Relaxed structures from a DFT study of Zn on Nb's site at the 1/2⟨111⟩ edge dislocation in Nb (Im-3m)

They can include metastable forms and reference structures, such as a clean host or a free molecule. Learned potentials proposed many of the starting structures, and made any amorphous part.

The host alone in the dipole's cell (Nb414), relaxed in PBEsol:
414
Lattice="32.6508 0 0 0.5205 27.8185 -2.6723 0 0 8.0168" pbc="T T T"
Nb 25.284 17.04 -1.354
Nb 22.582 17.096 -1.353
Nb 27.982 17.197 -1.356
Nb 30.642 17.417 -1.363
Nb 0.673 17.587 -1.375
Nb 3.409 17.716 -1.376
Nb 6.191 17.789 -1.362
Nb 23.793 21.912 -1.389
Nb 20.649 22.087 -1.402
Nb 17.669 22.24 -1.383
Nb 14.759 22.343 -1.365
Nb 11.879 22.41 -1.353
Nb 23.891 26.363 -1.351
Nb 20.927 26.477 -1.363
Nb 17.927 26.644 -1.362
Nb 14.923 26.81 -1.356
Nb 11.954 26.944 -1.353
Nb 9.032 27.005 -1.351
Nb 19.906 17.305 -1.349
Nb 17.246 17.505 -1.334
Nb 14.546 17.658 -1.321
Nb 8.994 17.804 -1.336
Nb 11.788 17.762 -1.32
Nb 27.051 21.976 -1.275
Nb 30.102 22.167 -1.311
Nb 33.038 22.282 -1.326
Nb 3.279 22.368 -1.34
Nb 6.154 22.422 -1.344
Nb 9.016 22.437 -1.348
Nb 26.841 26.406 -1.327
Nb 29.822 26.549 -1.328
Nb 32.827 26.71 -1.335
Nb 3.17 26.86 -1.347
Nb 6.121 26.97 -1.348
Nb 3.302 5.685 -0.053
Nb 6.39 5.884 -0.086
Nb 21.847 19.558 -0.134
Nb 19.237 19.815 -0.052
Nb 19.835 24.319 -0.05
Nb 24.353 0.816 -0.009
Nb 21.439 0.858 -0.006
Nb 27.271 0.87 -0.011
Nb 18.482 0.978 -0.004
Nb 30.233 0.993 -0.014
Nb 0.581 1.146 -0.026
Nb 15.481 1.141 0.002
Nb 3.584 1.306 -0.032
Nb 12.477 1.31 0.004
Nb 6.557 1.438 -0.029
Nb 9.505 1.443 -0.002
Nb 21.499 5.403 -0.009
Nb 24.36 5.384 -0.013
Nb 27.224 5.407 -0.016
Nb 18.624 5.462 0.002
Nb 30.104 5.469 -0.021
Nb 0.35 5.561 -0.037
Nb 15.724 5.557 0.021
Nb 12.765 5.692 0.037
Nb 21.573 10.046 -0.039
Nb 24.371 10.016 -0.019
Nb 27.172 10.042 0.006
Nb 18.805 10.137 -0.041
Nb 29.945 10.129 0.016
Nb 16.091 10.279 -0.03
Nb 32.669 10.267 0.012
Nb 2.693 10.448 0
Nb 13.425 10.468 -0.014
Nb 5.356 10.669 -0.003
Nb 10.761 10.688 -0.009
Nb 8.059 10.792 -0.005
Nb 24.377 14.71 -0.019
Nb 21.621 14.777 -0.034
Nb 27.14 14.761 -0.001
Nb 18.927 14.947 -0.017
Nb 29.843 14.923 -0.014
Nb 16.256 15.135 0
Nb 32.517 15.11 -0.026
Nb 2.558 15.285 -0.034
Nb 13.566 15.306 0.015
Nb 5.292 15.411 -0.029
Nb 10.831 15.423 0.014
Nb 8.061 15.461 -0.008
Nb 24.396 19.438 -0.031
Nb 29.54 19.783 0.025
Nb 32.263 19.936 -0.009
Nb 2.405 20.04 -0.023
Nb 16.509 19.963 -0.018
Nb 5.227 20.105 -0.019
Nb 8.062 20.132 -0.009
Nb 10.898 20.116 -0.001
Nb 13.719 20.061 -0.002
Nb 25.883 24.14 0.008
Nb 22.867 24.155 -0.032
Nb 28.912 24.284 0.027
Nb 16.822 24.495 -0.044
Nb 31.93 24.456 0.021
Nb 2.249 24.591 0.007
Nb 13.862 24.626 -0.031
Nb 5.172 24.683 -0.001
Nb 8.064 24.729 -0.011
Nb 10.951 24.707 -0.021
Nb 9.659 5.895 0.06
Nb 26.941 19.523 0.103
Nb 4.67 8.166 1.249
Nb 7.227 8.385 1.241
Nb 20.5 3.145 1.339
Nb 23.394 3.094 1.328
Nb 26.281 3.11 1.319
Nb 17.57 3.248 1.349
Nb 29.187 3.184 1.31
Nb 32.135 3.3 1.299
Nb 2.482 3.455 1.286
Nb 5.515 3.632 1.29
Nb 8.533 3.694 1.328
Nb 20.587 7.726 1.312
Nb 23.418 7.691 1.316
Nb 26.255 7.699 1.328
Nb 29.085 7.746 1.334
Nb 17.778 7.799 1.317
Nb 31.895 7.833 1.331
Nb 15.009 7.916 1.344
Nb 2.006 7.959 1.305
Nb 20.69 12.442 1.294
Nb 23.448 12.367 1.308
Nb 26.223 12.377 1.333
Nb 28.975 12.471 1.346
Nb 17.977 12.588 1.302
Nb 31.684 12.628 1.341
Nb 1.711 12.812 1.332
Nb 15.299 12.77 1.318
Nb 4.395 12.995 1.317
Nb 12.624 12.958 1.338
Nb 7.131 13.103 1.321
Nb 9.904 13.091 1.343
Nb 23.482 17.05 1.316
Nb 26.185 17.078 1.317
Nb 20.791 17.226 1.321
Nb 28.869 17.274 1.317
Nb 18.135 17.444 1.333
Nb 31.532 17.479 1.305
Nb 1.579 17.635 1.296
Nb 15.453 17.612 1.348
Nb 4.332 17.747 1.3
Nb 7.125 17.8 1.319
Nb 9.928 17.797 1.343
Nb 24.929 21.909 1.348
Nb 21.684 22.006 1.252
Nb 18.651 22.197 1.285
Nb 1.353 22.313 1.34
Nb 15.723 22.312 1.3
Nb 4.239 22.39 1.33
Nb 7.109 22.432 1.327
Nb 9.969 22.432 1.323
Nb 12.837 22.391 1.316
Nb 21.92 26.427 1.311
Nb 24.874 26.358 1.332
Nb 27.831 26.45 1.347
Nb 18.93 26.587 1.311
Nb 30.824 26.604 1.343
Nb 1.177 26.762 1.333
Nb 15.923 26.756 1.314
Nb 4.16 26.904 1.324
Nb 12.937 26.906 1.319
Nb 7.094 26.992 1.323
Nb 10.002 26.994 1.32
Nb 14.587 3.4 1.363
Nb 11.556 3.588 1.361
Nb 12.324 8.103 1.391
Nb 9.76 8.363 1.449
Nb 12.713 17.734 1.354
Nb 28.094 22.053 1.379
Nb 31.087 22.209 1.356
Nb 22.696 19.477 2.529
Nb 1.583 1.199 2.643
Nb 4.579 1.356 2.639
Nb 31.067 5.497 2.647
Nb 1.327 5.598 2.631
Nb 4.307 5.744 2.611
Nb 7.445 5.911 2.619
Nb 22.504 10.029 2.639
Nb 19.723 10.1 2.63
Nb 16.988 10.227 2.637
Nb 22.532 14.74 2.64
Nb 19.82 14.884 2.648
Nb 0.76 15.172 2.644
Nb 3.464 15.334 2.638
Nb 6.213 15.437 2.648
Nb 20.125 19.745 2.602
Nb 17.428 19.921 2.644
Nb 3.343 20.066 2.65
Nb 20.848 24.254 2.623
Nb 17.82 24.441 2.624
Nb 14.842 24.588 2.637
Nb 11.917 24.686 2.647
Nb 22.414 0.834 2.666
Nb 25.322 0.824 2.662
Nb 19.474 0.93 2.667
Nb 28.252 0.904 2.661
Nb 31.23 1.042 2.654
Nb 16.484 1.085 2.673
Nb 13.477 1.254 2.675
Nb 10.491 1.409 2.674
Nb 7.54 1.46 2.65
Nb 19.584 5.438 2.669
Nb 22.454 5.392 2.662
Nb 25.313 5.387 2.658
Nb 28.182 5.424 2.655
Nb 16.696 5.521 2.687
Nb 13.76 5.64 2.702
Nb 10.708 5.841 2.738
Nb 25.306 10.019 2.662
Nb 28.101 10.064 2.683
Nb 30.86 10.17 2.688
Nb 0.913 10.322 2.68
Nb 14.311 10.4 2.653
Nb 3.578 10.52 2.668
Nb 11.655 10.621 2.663
Nb 6.257 10.727 2.669
Nb 8.96 10.781 2.669
Nb 25.303 14.714 2.66
Nb 28.047 14.807 2.669
Nb 30.734 14.987 2.654
Nb 17.146 15.073 2.667
Nb 14.467 15.254 2.684
Nb 11.748 15.393 2.689
Nb 8.986 15.458 2.673
Nb 25.231 19.433 2.723
Nb 27.786 19.622 2.746
Nb 30.434 19.844 2.684
Nb 0.537 19.975 2.656
Nb 14.653 20.034 2.668
Nb 6.171 20.119 2.655
Nb 9.008 20.132 2.667
Nb 11.841 20.102 2.672
Nb 23.874 24.131 2.654
Nb 26.89 24.174 2.693
Nb 29.923 24.346 2.7
Nb 32.925 24.505 2.688
Nb 3.228 24.626 2.676
Nb 6.138 24.705 2.668
Nb 9.026 24.73 2.658
Nb 5.519 8.267 3.889
Nb 22.734 21.94 3.919
Nb 21.468 3.121 4.008
Nb 24.356 3.092 3.997
Nb 27.246 3.13 3.987
Nb 18.552 3.208 4.018
Nb 30.164 3.218 3.979
Nb 0.478 3.348 3.966
Nb 15.587 3.345 4.031
Nb 3.492 3.516 3.958
Nb 12.568 3.525 4.036
Nb 6.523 3.672 3.973
Nb 9.539 3.677 4.013
Nb 21.529 7.71 3.985
Nb 24.364 7.689 3.992
Nb 27.2 7.71 4.003
Nb 18.711 7.77 3.987
Nb 30.024 7.771 4.007
Nb 0.172 7.871 3.996
Nb 15.925 7.873 4.005
Nb 2.905 8.016 3.965
Nb 13.208 8.029 4.042
Nb 8.069 8.383 3.988
Nb 21.606 12.408 3.969
Nb 24.373 12.36 3.989
Nb 27.144 12.4 4.012
Nb 18.876 12.534 3.97
Nb 29.883 12.518 4.018
Nb 16.19 12.708 3.985
Nb 32.578 12.689 4.01
Nb 2.602 12.876 3.999
Nb 13.518 12.897 4.004
Nb 5.299 13.045 3.986
Nb 8.057 13.111 4.001
Nb 10.819 13.059 4.019
Nb 24.383 17.03 3.989
Nb 27.087 17.131 3.987
Nb 21.683 17.155 3.994
Nb 29.754 17.35 3.986
Nb 19.023 17.378 4
Nb 32.425 17.536 3.973
Nb 16.353 17.562 4.016
Nb 2.491 17.678 3.968
Nb 13.632 17.699 4.026
Nb 5.26 17.772 3.976
Nb 8.059 17.805 4
Nb 10.859 17.783 4.021
Nb 19.644 22.149 3.951
Nb 29.106 22.118 4.04
Nb 32.066 22.247 4.024
Nb 2.316 22.342 4.007
Nb 16.692 22.278 3.966
Nb 5.198 22.409 4.001
Nb 8.063 22.437 3.998
Nb 10.923 22.423 3.994
Nb 13.797 22.369 3.985
Nb 22.908 26.388 3.986
Nb 25.856 26.374 4.013
Nb 19.931 26.53 3.982
Nb 28.824 26.498 4.018
Nb 16.925 26.7 3.984
Nb 31.825 26.657 4.013
Nb 2.176 26.812 4.001
Nb 5.143 26.941 3.996
Nb 13.927 26.86 3.991
Nb 8.064 27.004 3.995
Nb 10.975 26.973 3.991
Nb 10.613 8.295 4.126
Nb 26.003 21.923 4.066
Nb 23.555 19.439 5.239
Nb 20.999 19.661 5.245
Nb 23.385 0.819 5.337
Nb 26.294 0.843 5.334
Nb 20.459 0.89 5.339
Nb 29.24 0.946 5.333
Nb 17.484 1.03 5.343
Nb 32.23 1.093 5.322
Nb 14.479 1.197 5.347
Nb 2.585 1.254 5.314
Nb 5.571 1.402 5.312
Nb 11.483 1.362 5.348
Nb 8.523 1.462 5.333
Nb 20.543 5.418 5.338
Nb 23.407 5.386 5.333
Nb 26.268 5.395 5.329
Nb 29.142 5.445 5.326
Nb 32.032 5.528 5.313
Nb 2.31 5.639 5.298
Nb 5.342 5.82 5.266
Nb 23.437 10.02 5.318
Nb 26.24 10.027 5.343
Nb 20.645 10.069 5.303
Nb 17.893 10.18 5.306
Nb 15.199 10.337 5.32
Nb 1.804 10.382 5.349
Nb 12.541 10.544 5.335
Nb 4.464 10.599 5.34
Nb 9.86 10.743 5.339
Nb 7.158 10.771 5.339
Nb 23.452 14.719 5.318
Nb 26.226 14.73 5.34
Nb 20.717 14.827 5.314
Nb 28.947 14.863 5.336
Nb 18.037 15.011 5.334
Nb 31.626 15.049 5.322
Nb 1.657 15.231 5.313
Nb 4.376 15.377 5.312
Nb 7.136 15.454 5.328
Nb 18.34 19.873 5.305
Nb 31.344 19.894 5.345
Nb 1.469 20.01 5.323
Nb 15.584 20.001 5.335
Nb 4.284 20.088 5.323
Nb 7.117 20.128 5.331
Nb 9.954 20.126 5.342
Nb 12.782 20.084 5.344
Nb 24.876 24.126 5.339
Nb 21.859 24.197 5.301
Nb 18.825 24.383 5.293
Nb 15.829 24.544 5.305
Nb 4.202 24.657 5.346
Nb 7.102 24.72 5.336
Nb 9.988 24.722 5.327
Nb 12.888 24.659 5.316
Nb 17.661 5.49 5.352
Nb 14.746 5.596 5.369
Nb 11.752 5.76 5.393
Nb 8.58 5.911 5.356
Nb 29.026 10.093 5.359
Nb 31.768 10.217 5.359
Nb 15.363 15.196 5.351
Nb 9.91 15.446 5.353
Nb 12.66 15.353 5.362
Nb 26.089 19.456 5.445
Nb 28.655 19.711 5.388
Nb 27.9 24.223 5.371
Nb 30.93 24.403 5.37
Nb 1.265 24.55 5.355
Nb 31.147 3.257 6.648
Nb 1.476 3.4 6.634
Nb 4.504 3.579 6.631
Nb 3.793 8.084 6.621
Nb 6.367 8.347 6.551
Nb 22.525 12.383 6.646
Nb 19.78 12.485 6.639
Nb 22.432 3.104 6.676
Nb 25.318 3.097 6.666
Nb 19.529 3.174 6.687
Nb 28.215 3.155 6.657
Nb 16.581 3.294 6.698
Nb 13.58 3.459 6.709
Nb 10.547 3.64 6.698
Nb 7.53 3.692 6.659
Nb 19.647 7.746 6.657
Nb 22.473 7.699 6.658
Nb 25.31 7.691 6.668
Nb 28.143 7.726 6.677
Nb 16.848 7.834 6.668
Nb 30.961 7.8 6.679
Nb 1.093 7.912 6.66
Nb 14.101 7.968 6.701
Nb 8.903 8.386 6.742
Nb 25.299 12.364 6.67
Nb 28.062 12.431 6.688
Nb 17.082 12.647 6.652
Nb 30.786 12.571 6.689
Nb 0.82 12.751 6.68
Nb 14.409 12.833 6.669
Nb 3.497 12.938 6.666
Nb 11.725 13.013 6.688
Nb 6.211 13.083 6.66
Nb 8.982 13.107 6.681
Nb 11.458 8.194 6.768

The defect in the dipole's cell (Nb413Zn), relaxed in PBEsol with the first 233 atoms held:
414
Lattice="32.6508 0 0 0.5205 27.8185 -2.6723 0 0 8.0168" pbc="T T T"
Nb 3.41 17.716 -1.375
Nb 6.192 17.789 -1.361
Nb 11.879 22.409 -1.353
Nb 14.924 26.809 -1.356
Nb 11.954 26.943 -1.353
Nb 9.033 27.004 -1.351
Nb 8.995 17.804 -1.336
Nb 11.789 17.762 -1.32
Nb 3.279 22.367 -1.34
Nb 6.155 22.422 -1.344
Nb 9.017 22.437 -1.348
Nb 3.171 26.859 -1.346
Nb 6.121 26.969 -1.348
Nb 3.302 5.685 -0.053
Nb 6.39 5.885 -0.086
Nb 30.233 0.993 -0.014
Nb 0.581 1.146 -0.026
Nb 15.481 1.141 0.003
Nb 3.584 1.307 -0.032
Nb 12.477 1.31 0.004
Nb 6.557 1.438 -0.029
Nb 9.505 1.443 -0.002
Nb 21.5 5.403 -0.008
Nb 24.36 5.384 -0.013
Nb 27.224 5.407 -0.016
Nb 18.624 5.462 0.002
Nb 30.104 5.469 -0.021
Nb 0.351 5.561 -0.037
Nb 15.724 5.557 0.021
Nb 12.765 5.692 0.037
Nb 16.091 10.279 -0.03
Nb 32.67 10.267 0.012
Nb 2.693 10.448 0
Nb 13.425 10.468 -0.014
Nb 5.356 10.669 -0.003
Nb 10.761 10.688 -0.009
Nb 8.059 10.792 -0.005
Nb 2.559 15.285 -0.034
Nb 13.566 15.306 0.016
Nb 5.293 15.411 -0.029
Nb 10.831 15.423 0.014
Nb 8.061 15.461 -0.008
Nb 5.227 20.105 -0.019
Nb 8.063 20.132 -0.009
Nb 10.899 20.116 -0.001
Nb 2.25 24.59 0.007
Nb 13.863 24.626 -0.031
Nb 5.172 24.683 -0.001
Nb 8.065 24.728 -0.011
Nb 10.952 24.707 -0.021
Nb 9.659 5.895 0.06
Nb 4.67 8.166 1.25
Nb 7.227 8.385 1.241
Nb 20.5 3.145 1.339
Nb 23.394 3.094 1.328
Nb 26.281 3.11 1.319
Nb 17.57 3.249 1.349
Nb 29.187 3.184 1.31
Nb 32.135 3.3 1.299
Nb 2.482 3.455 1.286
Nb 5.515 3.633 1.29
Nb 8.533 3.694 1.328
Nb 20.587 7.726 1.312
Nb 23.418 7.691 1.316
Nb 26.255 7.699 1.328
Nb 29.085 7.746 1.334
Nb 17.778 7.8 1.318
Nb 31.895 7.833 1.331
Nb 15.009 7.916 1.344
Nb 2.006 7.959 1.305
Nb 1.711 12.812 1.332
Nb 4.395 12.996 1.317
Nb 12.624 12.958 1.338
Nb 7.131 13.103 1.322
Nb 9.905 13.091 1.343
Nb 4.333 17.747 1.3
Nb 7.125 17.8 1.319
Nb 9.928 17.796 1.343
Nb 4.239 22.39 1.33
Nb 7.11 22.431 1.327
Nb 9.97 22.432 1.323
Nb 12.837 22.391 1.317
Nb 1.178 26.762 1.334
Nb 4.16 26.903 1.324
Nb 12.938 26.906 1.319
Nb 7.095 26.991 1.324
Nb 10.002 26.994 1.32
Nb 14.587 3.4 1.363
Nb 11.556 3.588 1.361
Nb 12.324 8.103 1.392
Nb 9.76 8.363 1.449
Nb 12.713 17.734 1.354
Nb 1.583 1.199 2.643
Nb 4.579 1.356 2.639
Nb 7.54 1.46 2.65
Nb 31.067 5.497 2.647
Nb 1.327 5.598 2.631
Nb 4.307 5.744 2.611
Nb 7.445 5.911 2.619
Nb 16.988 10.227 2.637
Nb 3.465 15.334 2.638
Nb 6.213 15.436 2.649
Nb 3.344 20.066 2.65
Nb 11.918 24.685 2.648
Nb 31.23 1.042 2.654
Nb 16.484 1.085 2.673
Nb 13.477 1.254 2.675
Nb 10.491 1.409 2.674
Nb 19.585 5.438 2.669
Nb 22.454 5.392 2.662
Nb 25.314 5.388 2.658
Nb 28.182 5.424 2.655
Nb 16.697 5.521 2.687
Nb 13.761 5.641 2.702
Nb 10.708 5.841 2.738
Nb 0.913 10.322 2.68
Nb 14.311 10.4 2.653
Nb 3.578 10.52 2.668
Nb 11.655 10.622 2.663
Nb 6.257 10.727 2.669
Nb 8.96 10.781 2.669
Nb 11.748 15.392 2.689
Nb 8.987 15.458 2.673
Nb 6.172 20.118 2.656
Nb 9.008 20.131 2.667
Nb 11.842 20.102 2.672
Nb 3.228 24.626 2.676
Nb 6.139 24.705 2.668
Nb 9.026 24.729 2.659
Nb 5.519 8.267 3.889
Nb 21.468 3.121 4.008
Nb 24.356 3.092 3.997
Nb 27.246 3.13 3.988
Nb 18.552 3.208 4.018
Nb 30.165 3.218 3.98
Nb 0.478 3.348 3.967
Nb 15.587 3.345 4.031
Nb 3.492 3.516 3.958
Nb 12.568 3.525 4.036
Nb 6.523 3.672 3.973
Nb 9.539 3.677 4.014
Nb 21.529 7.71 3.985
Nb 24.364 7.689 3.992
Nb 27.2 7.711 4.003
Nb 18.711 7.77 3.987
Nb 30.025 7.771 4.008
Nb 0.172 7.871 3.996
Nb 15.926 7.873 4.006
Nb 2.905 8.016 3.965
Nb 13.208 8.029 4.043
Nb 8.07 8.384 3.988
Nb 2.602 12.876 4
Nb 13.518 12.897 4.004
Nb 5.299 13.046 3.986
Nb 8.057 13.111 4.001
Nb 10.819 13.059 4.019
Nb 5.261 17.772 3.977
Nb 8.06 17.805 4
Nb 10.86 17.782 4.021
Nb 5.198 22.408 4.001
Nb 8.063 22.436 3.999
Nb 10.923 22.423 3.994
Nb 2.176 26.812 4.002
Nb 5.144 26.94 3.997
Nb 13.928 26.86 3.991
Nb 8.065 27.003 3.995
Nb 10.976 26.972 3.992
Nb 10.613 8.295 4.126
Nb 17.484 1.03 5.343
Nb 32.231 1.093 5.322
Nb 14.479 1.197 5.348
Nb 2.585 1.254 5.315
Nb 5.571 1.402 5.312
Nb 11.483 1.362 5.349
Nb 8.523 1.462 5.334
Nb 20.543 5.418 5.339
Nb 23.407 5.386 5.333
Nb 26.268 5.395 5.329
Nb 29.142 5.445 5.326
Nb 32.032 5.528 5.313
Nb 2.31 5.639 5.299
Nb 5.342 5.82 5.266
Nb 15.199 10.337 5.321
Nb 1.804 10.383 5.349
Nb 12.541 10.544 5.335
Nb 4.464 10.599 5.34
Nb 9.86 10.743 5.339
Nb 7.158 10.771 5.339
Nb 4.376 15.377 5.312
Nb 7.136 15.454 5.328
Nb 4.285 20.088 5.324
Nb 7.117 20.128 5.332
Nb 9.954 20.126 5.343
Nb 12.782 20.083 5.344
Nb 4.203 24.656 5.346
Nb 7.102 24.72 5.337
Nb 9.988 24.722 5.328
Nb 12.888 24.658 5.317
Nb 17.661 5.49 5.352
Nb 14.746 5.596 5.37
Nb 11.752 5.76 5.393
Nb 8.58 5.912 5.356
Nb 31.768 10.217 5.36
Nb 9.91 15.445 5.353
Nb 12.66 15.353 5.362
Nb 31.147 3.257 6.648
Nb 1.477 3.4 6.634
Nb 4.504 3.579 6.631
Nb 3.794 8.084 6.621
Nb 6.368 8.347 6.551
Nb 22.432 3.104 6.676
Nb 25.318 3.097 6.667
Nb 19.529 3.174 6.687
Nb 28.215 3.155 6.657
Nb 16.581 3.294 6.699
Nb 13.58 3.459 6.709
Nb 10.547 3.64 6.699
Nb 7.53 3.692 6.659
Nb 19.647 7.746 6.658
Nb 22.473 7.699 6.658
Nb 25.31 7.691 6.669
Nb 28.143 7.726 6.677
Nb 16.848 7.834 6.669
Nb 30.961 7.8 6.679
Nb 1.093 7.912 6.66
Nb 14.101 7.968 6.701
Nb 8.903 8.386 6.742
Nb 14.409 12.833 6.669
Nb 3.497 12.938 6.667
Nb 11.725 13.014 6.689
Nb 6.211 13.083 6.66
Nb 8.982 13.107 6.681
Nb 11.458 8.194 6.768
Nb 25.278 17.057 -1.357
Nb 27.969 17.232 -1.358
Nb 30.634 17.42 -1.369
Nb 0.668 17.584 -1.376
Nb 23.833 21.815 -1.36
Nb 20.627 22.096 -1.399
Nb 17.653 22.243 -1.384
Nb 14.754 22.341 -1.362
Nb 20.942 26.464 -1.367
Nb 17.935 26.644 -1.363
Nb 22.574 17.122 -1.341
Nb 19.924 17.32 -1.341
Nb 17.25 17.502 -1.332
Nb 14.545 17.656 -1.317
Nb 27.13 21.996 -1.291
Nb 30.136 22.172 -1.32
Nb 33.044 22.282 -1.332
Nb 23.896 26.335 -1.349
Nb 26.829 26.391 -1.324
Nb 29.816 26.551 -1.324
Nb 32.828 26.713 -1.334
Nb 21.828 19.612 -0.134
Nb 19.829 24.32 -0.052
Nb 21.446 0.85 -0.005
Nb 24.352 0.807 -0.008
Nb 27.264 0.864 -0.009
Nb 18.486 0.978 -0.003
Nb 21.573 10.049 -0.036
Nb 24.371 10.019 -0.018
Nb 27.171 10.045 0.003
Nb 18.807 10.142 -0.04
Nb 29.943 10.134 0.014
Nb 24.379 14.724 -0.018
Nb 21.634 14.8 -0.026
Nb 27.128 14.786 -0.008
Nb 29.83 14.933 -0.018
Nb 18.938 14.955 -0.012
Nb 16.262 15.136 0.003
Nb 32.509 15.112 -0.027
Zn 24.386 19.3 -0.025
Nb 19.218 19.823 -0.038
Nb 29.553 19.794 0.01
Nb 32.254 19.93 -0.017
Nb 2.407 20.037 -0.024
Nb 16.517 19.958 -0.01
Nb 13.717 20.059 0
Nb 22.876 24.104 -0.045
Nb 25.879 24.09 0.022
Nb 28.923 24.287 0.029
Nb 16.817 24.501 -0.044
Nb 31.938 24.463 0.021
Nb 26.946 19.587 0.103
Nb 20.693 12.449 1.298
Nb 23.45 12.371 1.307
Nb 26.221 12.386 1.332
Nb 28.972 12.477 1.34
Nb 17.981 12.592 1.305
Nb 31.68 12.632 1.339
Nb 15.302 12.772 1.318
Nb 23.487 17.067 1.322
Nb 26.194 17.107 1.305
Nb 20.8 17.256 1.324
Nb 28.848 17.295 1.309
Nb 18.139 17.445 1.34
Nb 31.525 17.475 1.304
Nb 1.578 17.633 1.294
Nb 24.905 21.813 1.322
Nb 21.622 22.019 1.262
Nb 18.623 22.203 1.293
Nb 1.358 22.31 1.336
Nb 15.718 22.314 1.306
Nb 24.868 26.332 1.332
Nb 21.931 26.411 1.309
Nb 18.938 26.588 1.307
Nb 30.817 26.605 1.344
Nb 15.924 26.758 1.313
Nb 15.457 17.609 1.351
Nb 28.124 22.067 1.372
Nb 31.105 22.212 1.357
Nb 27.817 26.439 1.351
Nb 22.722 19.506 2.451
Nb 22.502 10.033 2.641
Nb 19.721 10.1 2.632
Nb 30.723 14.993 2.65
Nb 0.755 15.172 2.642
Nb 20.133 19.752 2.61
Nb 0.54 19.969 2.648
Nb 20.85 24.242 2.627
Nb 17.818 24.443 2.625
Nb 14.841 24.591 2.639
Nb 22.419 0.822 2.668
Nb 25.318 0.813 2.662
Nb 19.48 0.928 2.667
Nb 28.246 0.902 2.661
Nb 25.305 10.019 2.661
Nb 28.099 10.066 2.68
Nb 30.859 10.172 2.686
Nb 22.531 14.729 2.655
Nb 25.297 14.731 2.657
Nb 28.042 14.812 2.664
Nb 19.828 14.894 2.656
Nb 17.152 15.074 2.671
Nb 14.468 15.254 2.684
Nb 25.24 19.416 2.732
Nb 27.77 19.644 2.722
Nb 30.436 19.842 2.678
Nb 17.419 19.924 2.66
Nb 14.652 20.029 2.672
Nb 23.882 24.085 2.651
Nb 26.89 24.156 2.692
Nb 29.928 24.349 2.702
Nb 32.93 24.508 2.687
Nb 22.732 21.914 3.937
Nb 21.609 12.41 3.972
Nb 24.374 12.363 3.99
Nb 27.142 12.402 4.009
Nb 18.879 12.539 3.975
Nb 29.879 12.524 4.013
Nb 16.193 12.709 3.986
Nb 32.575 12.691 4.009
Nb 24.382 17.037 3.99
Nb 21.704 17.181 3.992
Nb 27.064 17.162 3.991
Nb 19.033 17.384 4.005
Nb 29.739 17.357 3.982
Nb 32.417 17.534 3.97
Nb 16.358 17.559 4.02
Nb 2.49 17.676 3.967
Nb 13.633 17.697 4.027
Nb 26.014 21.896 4.048
Nb 19.627 22.145 3.962
Nb 29.127 22.116 4.029
Nb 32.08 22.247 4.015
Nb 2.319 22.341 4.005
Nb 16.68 22.278 3.975
Nb 13.795 22.368 3.987
Nb 22.914 26.365 3.987
Nb 25.85 26.353 4.013
Nb 19.938 26.53 3.977
Nb 28.817 26.498 4.023
Nb 16.929 26.702 3.983
Nb 31.823 26.659 4.014
Nb 23.54 19.423 5.235
Nb 23.386 0.811 5.338
Nb 26.287 0.835 5.334
Nb 20.466 0.885 5.338
Nb 29.235 0.946 5.332
Nb 23.438 10.02 5.319
Nb 26.24 10.031 5.341
Nb 20.646 10.072 5.306
Nb 17.894 10.182 5.307
Nb 23.46 14.735 5.322
Nb 26.229 14.718 5.324
Nb 20.722 14.829 5.319
Nb 28.937 14.874 5.329
Nb 18.046 15.016 5.339
Nb 31.618 15.051 5.319
Nb 1.654 15.232 5.312
Nb 21.008 19.676 5.268
Nb 18.336 19.871 5.31
Nb 31.351 19.895 5.33
Nb 1.47 20.005 5.32
Nb 15.581 19.996 5.343
Nb 24.872 24.079 5.343
Nb 21.863 24.178 5.303
Nb 18.824 24.385 5.292
Nb 15.827 24.547 5.306
Nb 29.026 10.094 5.356
Nb 15.366 15.195 5.352
Nb 28.641 19.722 5.38
Nb 27.904 24.214 5.368
Nb 30.936 24.406 5.369
Nb 1.268 24.553 5.354
Nb 26.054 19.487 5.529
Nb 22.528 12.391 6.648
Nb 19.784 12.491 6.646
Nb 25.298 12.368 6.672
Nb 28.06 12.438 6.685
Nb 17.084 12.65 6.654
Nb 30.781 12.575 6.686
Nb 0.816 12.753 6.68
